Relaxed structures: Si0.25Ge0.75/Si0.78125Ge0.21875 on Si0.75Ge0.25(001)

Each layer is strained to the substrate's lattice, and an alloy is one quasirandom cell.

A superlattice of the two layers (Ge47Si49), relaxed in r2SCAN:
96
Lattice="7.7584 0 0 0 7.7584 0 0 0 33.3927" pbc="T T T"
Ge 3.893 0.001 0.684
Ge 7.745 0.01 0.707
Ge 3.89 3.878 0.68
Ge 7.746 3.869 0.678
Ge 1.946 0.01 2.124
Ge 1.936 3.87 2.11
Ge 5.821 3.894 2.144
Ge 5.811 7.745 2.17
Ge 1.933 5.814 3.538
Ge 1.96 1.946 3.582
Ge 5.797 1.953 3.593
Si 5.823 5.807 3.551
Ge 3.9 5.783 4.948
Ge 0 1.944 5.025
Si 3.878 1.971 4.991
Ge 7.735 5.812 4.975
Ge 3.885 0.013 6.344
Si 0.016 3.895 6.399
Si 3.86 3.864 6.37
Si 7.749 7.741 6.378
Si 1.946 3.887 7.737
Ge 5.809 3.908 7.764
Ge 1.92 7.75 7.76
Ge 5.835 7.726 7.788
Ge 5.821 1.944 9.184
Ge 1.936 1.972 9.16
Ge 1.967 5.784 9.18
Si 5.793 5.81 9.203
Ge 3.878 1.944 10.611
Ge 0.001 1.953 10.616
Si 3.9 5.813 10.58
Ge 7.737 5.805 10.587
Ge 3.888 3.917 12.018
Ge 3.882 7.719 12.007
Ge 0 7.752 12.028
Ge 7.751 3.885 12.06
Ge 1.953 3.886 13.471
Ge 5.807 3.909 13.497
Ge 5.816 7.728 13.474
Ge 1.944 7.751 13.458
Ge 1.971 1.935 14.909
Ge 5.79 1.933 14.902
Ge 1.936 5.823 14.908
Si 5.822 5.825 14.9
Si 3.887 1.913 16.321
Ge 7.753 1.942 16.328
Ge 3.91 5.847 16.309
Ge 7.728 5.818 16.33
Si 3.892 0.026 17.706
Si 7.748 0.003 17.715
Ge 3.89 3.853 17.709
Si 7.749 3.877 17.729
Si 1.938 0.024 19.027
Si 5.822 0.007 19.071
Si 1.92 3.858 19.066
Si 5.839 3.875 19.1
Si 1.933 1.927 20.409
Si 5.828 1.933 20.433
Ge 1.94 5.834 20.417
Si 5.821 5.828 20.431
Si 0.008 1.932 21.778
Si 3.874 1.911 21.752
Si 3.9 5.849 21.79
Si 7.741 5.829 21.797
Si 3.882 0.013 23.149
Si 7.757 0.005 23.139
Si 0.023 3.876 23.118
Ge 3.856 3.869 23.128
Si 1.931 0.02 24.486
Si 5.829 0.025 24.491
Si 1.91 3.86 24.511
Ge 5.851 3.856 24.518
Si 1.905 1.932 25.856
Si 5.853 1.907 25.88
Ge 1.931 5.827 25.883
Ge 5.827 5.856 25.909
Si 0.002 1.928 27.25
Ge 3.877 1.909 27.219
Si 0.007 5.828 27.301
Si 3.872 5.846 27.273
Si 0.004 0.012 28.629
Ge 3.881 3.892 28.636
Si 7.757 3.866 28.612
Si 3.875 7.746 28.64
Si 1.937 0.027 29.974
Si 5.822 0 29.977
Si 1.909 3.851 29.985
Si 5.85 3.877 29.997
Si 5.821 1.934 31.331
Ge 1.928 5.821 31.344
Si 5.83 5.823 31.336
Si 1.936 1.936 31.35
Si 3.889 1.94 32.68
Si 7.748 1.93 32.684
Si 3.906 5.818 32.69
Si 7.731 5.828 32.716
